Relaxed structures: P-31m BaSb2O6(11-20) on Pnnm FeSe2(001)

1 cell of BaSb2O6(11-20) on 2 of FeSe2(001), with [0001] along [010]; the film is strained by +3.7% and −0.2% in the plane and −1.7% along its normal. The learned potential PET-MAD placed the film on the substrate, for up to three pairs of terminations. DFT then relaxed up to 6 Å on each side of the interface, with the rest of the substrate held and the rest of the film rigid, and the same atoms of each slab alone.

The interface (7 Ba, 26 Fe, 42 O, 14 Sb and 52 Se atoms), relaxed in r2SCAN+rVV10:
141
Lattice="0 5.745 0 -9.5407 0 0 0 0 53.76" pbc="T T F"
Se -8.583 2.055 6.535
Se -3.813 2.055 6.535
Se -5.728 3.684 6.529
Se -0.958 3.684 6.529
Fe -4.77 5.743 6.824
Fe 0 5.743 6.824
Fe -7.154 2.871 8.318
Fe -2.384 2.871 8.318
Se -6.162 0.778 8.385
Se -1.391 0.778 8.385
Se -8.148 4.964 8.382
Se -3.377 4.964 8.382
Se -8.523 2.126 10.115
Se -3.752 2.126 10.115
Se -5.79 3.62 10.115
Se -1.019 3.62 10.115
Fe -9.537 5.744 10.131
Fe -4.767 5.744 10.131
Se -6.137 0.75 11.908
Se -1.367 0.75 11.908
Fe -7.156 2.873 11.908
Fe -2.385 2.873 11.908
Se -8.174 4.995 11.908
Se -3.403 4.995 11.908
Fe -4.77 0 13.694
Fe 0 0 13.694
Se -8.523 2.122 13.694
Se -3.752 2.122 13.694
Se -5.788 3.623 13.694
Se -1.018 3.623 13.694
Se -6.137 0.75 15.479
Se -1.367 0.75 15.479
Fe -7.156 2.873 15.479
Fe -2.385 2.873 15.479
Se -8.174 4.995 15.479
Se -3.403 4.995 15.479
Fe -4.77 0 17.265
Fe 0 0 17.265
Se -8.523 2.122 17.265
Se -3.752 2.122 17.265
Se -5.788 3.623 17.265
Se -1.018 3.623 17.265
Se -6.137 0.75 19.051
Se -1.367 0.75 19.051
Fe -7.156 2.873 19.051
Fe -2.385 2.873 19.051
Se -8.174 4.995 19.051
Se -3.403 4.995 19.051
Fe -4.77 0 20.837
Fe 0 0 20.837
Se -8.523 2.122 20.837
Se -3.752 2.122 20.837
Se -5.788 3.623 20.837
Se -1.018 3.623 20.837
Se -6.137 0.75 22.623
Se -1.367 0.75 22.623
Fe -7.156 2.873 22.623
Fe -2.385 2.873 22.623
Se -8.174 4.995 22.623
Se -3.403 4.995 22.623
Fe -0.015 0.004 24.404
Se -8.521 2.127 24.42
Se -3.762 2.126 24.39
Se -5.788 3.621 24.416
Se -1.029 3.625 24.408
Fe -4.772 5.744 24.395
Se -6.149 0.736 26.139
Se -1.412 0.748 26.138
Fe -7.146 2.867 26.206
Fe -2.419 2.873 26.2
Se -8.148 4.992 26.177
Se -3.436 4.995 26.233
Fe -0.062 0.047 27.781
Se -3.842 2.103 27.839
Fe -4.881 0.044 27.946
Se -0.984 3.602 27.928
Se -8.57 2.137 27.951
Se -5.784 3.639 28.077
O -6.427 0.598 29.039
O -0.877 0.311 29.426
O -4.026 5.691 29.881
Sb -2.386 1.275 30.246
Sb -5.531 1.138 30.604
Ba -8.786 4.158 30.725
O -4.071 2.256 31.169
O -6.96 2.32 31.39
O -1.168 2.525 31.41
O -2.125 0.225 31.962
O -6.065 0.035 32.131
O -8.865 0.232 32.544
Sb -0.909 1.392 33.009
Ba -3.949 4.231 32.954
Sb -7.307 1.347 33.087
O -8.85 2.544 33.552
O -5.916 2.473 33.992
O -2.221 2.52 34.027
O -7.035 0.299 34.736
O -1.175 0.297 34.656
O -4.071 0.292 35.067
Sb -5.643 1.414 35.655
Sb -2.509 1.415 35.655
Ba -8.843 4.286 35.652
O -4.081 2.537 36.241
O -7.006 2.528 36.639
O -1.166 2.538 36.645
O -5.914 0.301 37.283
O -2.219 0.294 37.278
O -8.841 0.292 37.679
Sb -7.279 1.415 38.267
Sb -0.872 1.414 38.266
Ba -4.073 4.286 38.264
O -8.852 2.537 38.853
O -5.937 2.538 39.256
O -2.235 2.528 39.251
O -6.989 0.294 39.889
O -1.143 0.301 39.895
O -4.071 0.292 40.29
Sb -5.643 1.414 40.878
Sb -2.509 1.415 40.878
Ba -8.843 4.286 40.875
O -4.081 2.537 41.464
O -7.006 2.528 41.862
O -1.166 2.538 41.868
O -5.93 0.314 42.526
O -2.223 0.315 42.527
O -8.849 0.281 43
Sb -7.278 1.443 43.509
Sb -0.878 1.445 43.511
Ba -4.076 4.479 43.663
O -8.848 2.569 44.105
O -5.992 2.747 44.334
O -2.162 2.748 44.339
O -6.85 0.483 45.216
O -1.308 0.481 45.215
O -4.076 0.639 45.974
Sb -5.638 1.918 46.069
Sb -2.516 1.918 46.072
Ba -8.85 4.134 46.221
O -4.078 3.148 46.31
O -6.916 2.625 47.213
O -1.24 2.621 47.219

The strained slab of P-31m BaSb2O6(11-20) alone (7 Ba, 42 O and 14 Sb atoms), relaxed in r2SCAN+rVV10:
63
Lattice="0 5.745 0 -9.5407 0 0 0 0 32" pbc="T T F"
O -6.916 0.155 7.09
O -1.27 0.155 7.092
O -4.093 5.388 8.027
Ba -8.863 4.377 8.074
Sb -5.651 0.878 8.223
Sb -2.535 0.878 8.224
O -4.093 2.156 8.291
O -6.849 2.33 9.044
O -1.336 2.331 9.044
O -6.014 0.078 9.968
O -2.172 0.078 9.97
O -8.864 0.273 10.15
Ba -4.094 4.061 10.579
Sb -7.303 1.392 10.755
Sb -0.884 1.394 10.755
O -8.863 2.587 11.193
O -5.944 2.507 11.716
O -2.245 2.507 11.716
O -7.102 0.362 12.439
O -1.079 0.368 12.441
O -4.09 0.29 12.778
Sb -5.661 1.413 13.366
Sb -2.527 1.413 13.366
Ba -8.862 4.284 13.363
O -4.1 2.535 13.952
O -7.024 2.526 14.35
O -1.185 2.537 14.356
O -5.932 0.299 14.994
O -2.237 0.292 14.988
O -8.86 0.29 15.39
Sb -7.298 1.413 15.977
Sb -0.891 1.413 15.977
Ba -4.091 4.284 15.974
O -8.87 2.535 16.563
O -5.955 2.537 16.967
O -2.254 2.526 16.962
O -7.008 0.292 17.6
O -1.162 0.299 17.605
O -4.09 0.29 18.001
Sb -5.661 1.413 18.589
Sb -2.527 1.413 18.589
Ba -8.862 4.284 18.586
O -4.1 2.535 19.175
O -7.024 2.526 19.573
O -1.185 2.537 19.579
O -5.949 0.312 20.236
O -2.242 0.313 20.237
O -8.868 0.28 20.711
Sb -7.296 1.441 21.22
Sb -0.897 1.443 21.221
Ba -4.095 4.477 21.374
O -8.867 2.567 21.816
O -6.01 2.745 22.045
O -2.181 2.746 22.049
O -6.869 0.481 22.926
O -1.326 0.48 22.925
O -4.095 0.637 23.684
Sb -5.657 1.916 23.779
Sb -2.535 1.916 23.782
Ba -8.869 4.132 23.932
O -4.096 3.146 24.021
O -6.934 2.623 24.924
O -1.259 2.62 24.93
